Relaxed structures from a DFT study of Sc on Au's site at the top of the slip by 1/6[11-2] on (111) in Au (Fm-3m)

They can include metastable forms and reference structures, such as a clean host or a free molecule. Learned potentials proposed many of the starting structures, and made any amorphous part.

A guest at one site (Au107Sc), relaxed in r2SCAN with the slip held:
108
Lattice="8.7494 -5.0515 0 0 10.1029 0 0.802 0.4631 21.5242" pbc="T T T"
Au 5.838 -1.687 1.127
Au 8.751 -1.683 1.138
Au 1.458 0.842 1.143
Au 4.374 0.84 1.138
Au 7.291 0.843 1.132
Au 2.915 3.368 1.138
Au 5.826 3.364 1.129
Au 8.748 3.37 1.142
Au 1.458 5.9 1.127
Au 4.375 5.893 1.132
Au 7.293 5.891 1.142
Au 2.918 8.42 1.138
Au 8.752 -3.37 3.525
Au 4.384 -0.848 3.51
Au 7.298 -0.843 3.513
Au 2.912 1.681 3.521
Au 5.83 1.678 3.513
Au 8.749 1.689 3.515
Au 1.457 4.221 3.51
Au 4.368 4.21 3.513
Au 7.282 4.204 3.515
Au 2.919 6.742 3.513
Au 5.837 6.732 3.515
Au 1.457 9.264 3.525
Au 7.291 -2.523 5.896
Au 2.907 0.006 5.923
Au 5.837 -0.009 5.895
Au 8.753 0.003 5.902
Au 1.459 2.515 5.923
Au 4.378 2.527 5.888
Au 7.283 2.522 5.895
Au 5.825 5.046 5.895
Au 2.91 5.059 5.895
Au 8.762 5.059 5.932
Au 1.461 7.576 5.896
Au 4.379 7.579 5.902
Au 5.833 -1.685 8.295
Au 8.767 -1.707 8.304
Sc 1.457 0.841 8.332
Au 4.362 0.838 8.282
Au 7.292 0.838 8.288
Au 2.907 3.359 8.282
Au 5.83 3.366 8.286
Au 8.761 3.373 8.282
Au 1.458 5.894 8.295
Au 4.372 5.897 8.288
Au 7.302 5.9 8.282
Au 2.905 8.445 8.304
Au 8.084 -0.366 10.75
Au 3.683 2.126 10.725
Au 6.628 2.156 10.74
Au 5.181 4.662 10.74
Au 8.128 4.693 10.719
Au 3.726 7.184 10.75
Au 6.634 -2.903 10.755
Au 2.268 -0.396 10.762
Au 5.184 -0.383 10.755
Au 0.791 2.162 10.762
Au 2.26 4.681 10.755
Au 0.803 7.196 10.755
Au 5.174 -2.063 13.143
Au 0.805 0.465 13.144
Au 3.72 0.461 13.146
Au 6.635 0.474 13.14
Au 2.259 2.991 13.146
Au 5.171 2.985 13.114
Au 8.095 2.996 13.13
Au 0.801 5.513 13.143
Au 3.728 5.509 13.14
Au 6.642 5.512 13.13
Au 8.077 -2.048 13.165
Au 2.265 8.019 13.165
Au 8.091 -3.748 15.52
Au 3.717 -1.22 15.525
Au 6.624 -1.214 15.534
Au 2.261 1.305 15.519
Au 5.181 1.314 15.519
Au 8.094 1.306 15.523
Au 0.802 3.829 15.525
Au 3.728 3.83 15.519
Au 6.633 3.83 15.509
Au 2.261 6.344 15.534
Au 5.179 6.357 15.523
Au 0.799 8.881 15.52
Au 6.635 -2.903 17.902
Au 2.259 -0.377 17.898
Au 5.171 -0.375 17.905
Au 8.092 -0.379 17.904
Au 0.803 2.145 17.898
Au 3.716 2.146 17.897
Au 6.636 2.151 17.901
Au 2.261 4.666 17.905
Au 5.181 4.672 17.901
Au 8.094 4.673 17.896
Au 0.803 7.198 17.902
Au 3.718 7.197 17.904
Au 5.178 -2.06 20.28
Au 8.098 -2.068 20.28
Au 0.801 0.463 20.284
Au 3.715 0.465 20.287
Au 6.635 0.463 20.278
Au 2.26 2.985 20.287
Au 5.173 2.987 20.278
Au 8.093 2.991 20.28
Au 0.805 5.514 20.28
Au 3.718 5.515 20.278
Au 6.637 5.513 20.28
Au 2.258 8.047 20.28

A guest at one site (Au107Sc), relaxed in r2SCAN with the slip held:
108
Lattice="8.7494 -5.0515 0 0 10.1029 0 0.802 0.4631 21.5242" pbc="T T T"
Au 5.835 -1.679 1.133
Au 8.753 -1.689 1.133
Au 1.449 0.836 1.13
Au 4.375 0.845 1.14
Au 7.301 0.835 1.127
Au 2.919 3.366 1.14
Au 5.828 3.365 1.139
Au 8.748 3.364 1.135
Au 1.463 5.893 1.133
Au 4.374 5.906 1.127
Au 7.287 5.894 1.135
Au 2.914 8.424 1.133
Au 8.748 -3.371 3.519
Au 4.375 -0.847 3.512
Au 7.295 -0.842 3.518
Au 2.926 1.689 3.54
Au 5.827 1.687 3.537
Au 8.751 1.68 3.518
Au 1.454 4.212 3.512
Au 4.375 4.202 3.537
Au 7.294 4.211 3.51
Au 2.918 6.739 3.518
Au 5.83 6.738 3.518
Au 1.455 9.261 3.519
Au 7.289 -2.523 5.9
Au 2.926 0.018 5.903
Au 5.819 0.019 5.906
Au 8.747 0.001 5.903
Au 1.478 2.525 5.903
Sc 4.381 2.529 5.917
Au 7.272 2.525 5.903
Au 2.926 5.03 5.906
Au 5.823 5.035 5.903
Au 8.75 5.052 5.9
Au 1.46 7.574 5.9
Au 4.375 7.575 5.903
Au 5.829 -1.685 8.297
Au 8.747 -1.677 8.291
Au 1.448 0.836 8.304
Au 7.289 0.841 8.307
Au 4.365 0.85 8.284
Au 2.919 3.355 8.284
Au 5.843 3.373 8.283
Au 8.762 3.367 8.287
Au 1.455 5.891 8.297
Au 4.373 5.892 8.307
Au 7.297 5.904 8.287
Au 2.921 8.413 8.291
Au 6.638 -2.908 10.749
Au 3.715 2.145 10.746
Au 8.089 4.67 10.739
Au 0.8 7.203 10.749
Au 2.264 -0.381 10.751
Au 5.184 -0.386 10.761
Au 8.097 -0.38 10.751
Au 6.632 2.144 10.756
Au 0.802 2.151 10.751
Au 2.258 4.683 10.761
Au 5.173 4.671 10.756
Au 3.72 7.202 10.751
Au 5.179 -2.07 13.148
Au 8.092 -2.063 13.143
Au 0.8 0.462 13.132
Au 3.72 0.464 13.136
Au 6.636 0.46 13.144
Au 2.261 2.989 13.136
Au 5.178 2.989 13.135
Au 8.095 2.991 13.138
Au 0.797 5.52 13.148
Au 3.716 5.518 13.144
Au 6.638 5.515 13.138
Au 2.26 8.04 13.143
Au 8.097 -3.748 15.521
Au 3.72 -1.221 15.517
Au 6.634 -1.222 15.526
Au 2.261 1.306 15.512
Au 5.176 1.308 15.516
Au 8.089 1.308 15.523
Au 0.802 3.832 15.517
Au 3.721 3.828 15.516
Au 6.634 3.83 15.516
Au 2.259 6.356 15.526
Au 5.177 6.351 15.523
Au 0.803 8.886 15.521
Au 6.635 -2.906 17.898
Au 2.26 -0.377 17.898
Au 5.175 -0.373 17.897
Au 8.096 -0.377 17.898
Au 0.804 2.145 17.898
Au 3.717 2.146 17.9
Au 6.633 2.148 17.905
Au 2.264 4.669 17.897
Au 5.177 4.67 17.905
Au 8.089 4.67 17.897
Au 0.801 7.199 17.898
Au 3.721 7.2 17.898
Au 5.176 -2.055 20.271
Au 8.093 -2.063 20.274
Au 0.795 0.459 20.271
Au 3.717 0.465 20.282
Au 6.636 0.463 20.281
Au 2.262 2.987 20.282
Au 5.176 2.988 20.283
Au 8.093 2.988 20.283
Au 0.808 5.511 20.271
Au 3.719 5.515 20.281
Au 6.634 5.515 20.283
Au 2.26 8.04 20.274

A guest at one site (Au107Sc), relaxed in r2SCAN with the slip held:
108
Lattice="8.7494 -5.0515 0 0 10.1029 0 0.802 0.4631 21.5242" pbc="T T T"
Au 5.837 -1.685 1.137
Au 8.746 -1.682 1.131
Au 7.293 0.839 1.137
Au 5.836 3.369 1.13
Au 8.746 3.368 1.138
Au 1.459 5.897 1.137
Au 4.373 5.897 1.137
Au 7.289 5.89 1.138
Au 2.916 8.416 1.131
Au 1.466 0.847 1.153
Au 4.368 0.846 1.153
Au 2.917 3.36 1.153
Au 8.77 -3.368 3.521
Au 4.364 -0.823 3.522
Au 7.291 -0.842 3.521
Sc 2.916 1.684 3.524
Au 5.813 1.684 3.521
Au 8.75 1.683 3.521
Au 1.469 4.191 3.522
Au 4.365 4.192 3.521
Au 7.291 4.21 3.521
Au 2.917 6.735 3.521
Au 5.833 6.736 3.521
Au 1.468 9.278 3.521
Au 7.289 -2.523 5.905
Au 2.917 0.007 5.891
Au 5.836 -0.002 5.912
Au 8.745 0.001 5.906
Au 1.464 2.523 5.891
Au 4.368 2.522 5.891
Au 7.294 2.529 5.904
Au 2.916 5.055 5.912
Au 5.837 5.052 5.904
Au 8.748 5.05 5.913
Au 1.46 7.574 5.905
Au 4.373 7.573 5.906
Au 5.827 -1.684 8.299
Au 8.738 -1.68 8.305
Au 1.463 0.845 8.297
Au 4.373 0.843 8.295
Au 7.288 0.845 8.3
Au 2.917 3.365 8.295
Au 5.846 3.375 8.304
Au 8.754 3.367 8.296
Au 1.456 5.889 8.299
Au 4.376 5.889 8.3
Au 7.293 5.898 8.296
Au 2.914 8.407 8.305
Au 2.259 -0.378 10.748
Au 5.175 -0.381 10.749
Au 0.802 2.146 10.748
Au 3.721 2.148 10.746
Au 2.258 4.672 10.749
Au 8.091 4.671 10.749
Au 6.637 -2.904 10.753
Au 8.091 -0.373 10.758
Au 6.636 2.145 10.753
Au 5.176 4.675 10.753
Au 0.803 7.2 10.753
Au 3.722 7.194 10.758
Au 5.176 -2.063 13.142
Au 8.094 -2.061 13.137
Au 0.803 0.463 13.134
Au 3.719 0.466 13.134
Au 6.631 0.463 13.141
Au 2.263 2.988 13.134
Au 5.176 2.988 13.135
Au 8.093 2.991 13.14
Au 0.801 5.514 13.142
Au 3.717 5.511 13.141
Au 6.637 5.514 13.14
Au 2.262 8.04 13.137
Au 8.095 -3.748 15.517
Au 3.717 -1.216 15.515
Au 6.637 -1.22 15.517
Au 2.26 1.305 15.518
Au 5.175 1.306 15.523
Au 8.092 1.304 15.516
Au 0.805 3.827 15.515
Au 3.718 3.828 15.523
Au 6.632 3.829 15.516
Au 2.262 6.357 15.517
Au 5.176 6.356 15.516
Au 0.802 8.884 15.517
Au 6.635 -2.905 17.893
Au 2.259 -0.377 17.9
Au 5.178 -0.379 17.898
Au 8.099 -0.382 17.89
Au 0.803 2.145 17.9
Au 3.718 2.147 17.899
Au 6.635 2.146 17.9
Au 2.261 4.674 17.898
Au 5.176 4.673 17.9
Au 8.087 4.669 17.89
Au 0.801 7.199 17.893
Au 3.719 7.205 17.89
Au 5.178 -2.059 20.277
Au 8.096 -2.066 20.276
Au 0.793 0.458 20.271
Au 3.719 0.465 20.28
Au 6.644 0.457 20.27
Au 2.262 2.988 20.28
Au 5.174 2.987 20.279
Au 8.092 2.986 20.278
Au 0.806 5.514 20.277
Au 3.718 5.525 20.27
Au 6.632 5.515 20.278
Au 2.258 8.044 20.276

A guest at one site (Au107Sc), relaxed in r2SCAN with the slip held:
108
Lattice="8.7494 -5.0515 0 0 10.1029 0 0.802 0.4631 21.5242" pbc="T T T"
Au 5.833 -1.684 1.14
Au 8.76 -1.703 1.14
Sc 1.458 0.842 1.14
Au 4.355 0.842 1.14
Au 7.291 0.841 1.14
Au 2.907 3.35 1.14
Au 5.833 3.368 1.139
Au 8.759 3.385 1.14
Au 1.458 5.893 1.14
Au 4.374 5.894 1.14
Au 7.311 5.893 1.14
Au 2.906 8.438 1.14
Au 8.755 -3.372 3.509
Au 4.378 -0.843 3.53
Au 7.287 -0.841 3.524
Au 2.909 1.68 3.509
Au 5.835 1.687 3.523
Au 8.751 1.681 3.523
Au 1.459 4.213 3.53
Au 4.379 4.21 3.523
Au 7.289 4.208 3.531
Au 2.915 6.731 3.524
Au 5.831 6.738 3.523
Au 1.458 9.268 3.509
Au 7.282 -2.52 5.915
Au 2.915 0.001 5.905
Au 5.83 0.004 5.909
Au 8.747 -0.003 5.908
Au 1.458 2.524 5.905
Au 4.384 2.531 5.915
Au 7.295 2.525 5.908
Au 2.918 5.047 5.909
Au 5.834 5.055 5.908
Au 8.753 5.053 5.907
Au 1.459 7.566 5.915
Au 4.371 7.576 5.908
Au 5.826 -1.682 8.303
Au 8.748 -1.684 8.294
Au 1.458 0.842 8.293
Au 4.374 0.844 8.294
Au 7.29 0.843 8.301
Au 2.918 3.366 8.294
Au 5.841 3.372 8.303
Au 8.752 3.366 8.294
Au 1.456 5.887 8.303
Au 4.375 5.892 8.301
Au 7.291 5.896 8.294
Au 2.916 8.418 8.294
Au 6.635 -2.904 10.748
Au 2.26 -0.376 10.744
Au 8.093 -0.381 10.749
Au 0.804 2.145 10.744
Au 3.716 2.146 10.745
Au 8.093 4.673 10.744
Au 0.803 7.198 10.748
Au 3.717 7.199 10.749
Au 5.174 -0.376 10.75
Au 6.636 2.149 10.752
Au 2.261 4.669 10.75
Au 5.179 4.672 10.752
Au 5.178 -2.061 13.134
Au 8.097 -2.066 13.133
Au 0.801 0.463 13.136
Au 3.717 0.464 13.14
Au 6.635 0.462 13.135
Au 2.261 2.987 13.14
Au 5.173 2.987 13.135
Au 8.093 2.99 13.136
Au 0.804 5.515 13.134
Au 3.717 5.515 13.135
Au 6.636 5.513 13.136
Au 2.259 8.045 13.133
Au 8.094 -3.748 15.518
Au 3.72 -1.221 15.516
Au 6.64 -1.224 15.509
Au 2.26 1.305 15.517
Au 5.177 1.304 15.519
Au 8.093 1.305 15.512
Au 0.803 3.832 15.516
Au 3.718 3.831 15.519
Au 6.629 3.827 15.509
Au 2.26 6.363 15.509
Au 5.176 6.356 15.512
Au 0.801 8.884 15.518
Au 6.637 -2.908 17.894
Au 2.261 -0.377 17.898
Au 5.186 -0.385 17.888
Au 8.097 -0.379 17.895
Au 0.804 2.146 17.898
Au 3.715 2.145 17.898
Au 6.634 2.144 17.896
Au 2.26 4.684 17.888
Au 5.173 4.673 17.896
Au 8.084 4.667 17.889
Au 0.8 7.202 17.894
Au 3.72 7.202 17.895
Au 5.181 -2.064 20.28
Au 8.09 -2.061 20.274
Au 0.81 0.468 20.295
Au 3.712 0.467 20.295
Au 6.637 0.46 20.28
Au 2.261 2.982 20.295
Au 5.179 2.99 20.273
Au 8.089 2.989 20.281
Au 0.803 5.518 20.28
Au 3.717 5.518 20.28
Au 6.633 5.511 20.281
Au 2.26 8.037 20.274

A guest at one site (Au107Sc), relaxed in r2SCAN with the slip held:
108
Lattice="8.7494 -5.0515 0 0 10.1029 0 0.802 0.4631 21.5242" pbc="T T T"
Au 5.829 -1.683 1.142
Au 8.75 -1.68 1.148
Au 1.451 0.838 1.126
Au 4.377 0.845 1.141
Au 7.293 0.839 1.142
Au 2.92 3.368 1.141
Au 5.83 3.366 1.149
Au 8.749 3.375 1.127
Au 1.457 5.89 1.142
Au 4.373 5.897 1.142
Au 7.297 5.89 1.127
Au 2.92 8.418 1.148
Au 8.749 -3.37 3.523
Au 4.372 -0.838 3.527
Au 7.289 -0.845 3.526
Au 2.926 1.689 3.532
Au 5.836 1.683 3.525
Au 8.75 1.673 3.534
Au 1.46 4.206 3.527
Au 4.376 4.213 3.525
Au 7.294 4.211 3.524
Au 2.913 6.736 3.526
Au 5.824 6.741 3.534
Au 1.456 9.262 3.523
Au 7.29 -2.526 5.905
Au 2.916 0.002 5.903
Au 5.833 0 5.91
Au 8.75 -0.006 5.913
Au 1.459 2.524 5.903
Au 4.381 2.529 5.913
Au 7.291 2.525 5.903
Au 2.917 5.052 5.91
Au 5.832 5.052 5.903
Au 8.75 5.052 5.904
Au 1.457 7.577 5.905
Au 4.369 7.58 5.913
Au 5.831 -1.686 8.295
Au 8.75 -1.688 8.296
Au 1.46 0.843 8.292
Au 4.374 0.843 8.294
Au 7.293 0.842 8.297
Au 2.917 3.366 8.294
Au 5.836 3.369 8.295
Au 8.749 3.37 8.289
Au 1.456 5.893 8.295
Au 4.375 5.895 8.297
Au 7.293 5.892 8.289
Au 2.913 8.421 8.296
Au 6.639 -2.907 10.744
Au 5.176 -0.38 10.743
Au 8.096 -0.378 10.745
Au 3.715 2.145 10.745
Au 6.635 2.148 10.746
Au 2.259 4.673 10.743
Au 5.178 4.672 10.746
Au 8.091 4.672 10.748
Au 0.802 7.203 10.744
Au 3.72 7.2 10.745
Au 2.259 -0.377 10.751
Au 0.803 2.145 10.751
Au 5.182 -2.066 13.127
Au 8.094 -2.062 13.135
Au 0.801 0.463 13.136
Au 3.719 0.463 13.137
Au 6.635 0.463 13.13
Au 2.26 2.99 13.137
Au 5.171 2.985 13.127
Au 8.092 2.99 13.137
Au 0.802 5.521 13.127
Au 3.718 5.514 13.13
Au 6.636 5.513 13.137
Au 2.261 8.041 13.135
Au 8.095 -3.747 15.517
Au 3.728 -1.227 15.506
Au 6.639 -1.221 15.514
Au 2.257 1.303 15.516
Au 5.175 1.302 15.515
Au 8.091 1.309 15.513
Au 0.801 3.842 15.506
Au 3.715 3.831 15.515
Au 6.626 3.825 15.508
Au 2.262 6.36 15.514
Au 5.179 6.353 15.513
Au 0.802 8.884 15.517
Au 6.632 -2.903 17.892
Au 2.254 -0.375 17.913
Au 5.178 -0.382 17.898
Au 8.095 -0.375 17.898
Au 0.802 2.14 17.913
Au 3.721 2.148 17.891
Au 6.631 2.147 17.899
Au 2.258 4.676 17.898
Au 5.175 4.67 17.899
Au 8.101 4.677 17.913
Au 0.801 7.195 17.892
Au 3.722 7.198 17.898
Au 5.177 -2.063 20.282
Au 8.104 -2.082 20.282
Sc 0.802 0.463 20.282
Au 3.698 0.463 20.282
Au 6.635 0.462 20.282
Au 2.25 2.971 20.282
Au 5.177 2.989 20.282
Au 8.103 3.006 20.283
Au 0.802 5.515 20.282
Au 3.718 5.515 20.282
Au 6.655 5.514 20.283
Au 2.249 8.059 20.282
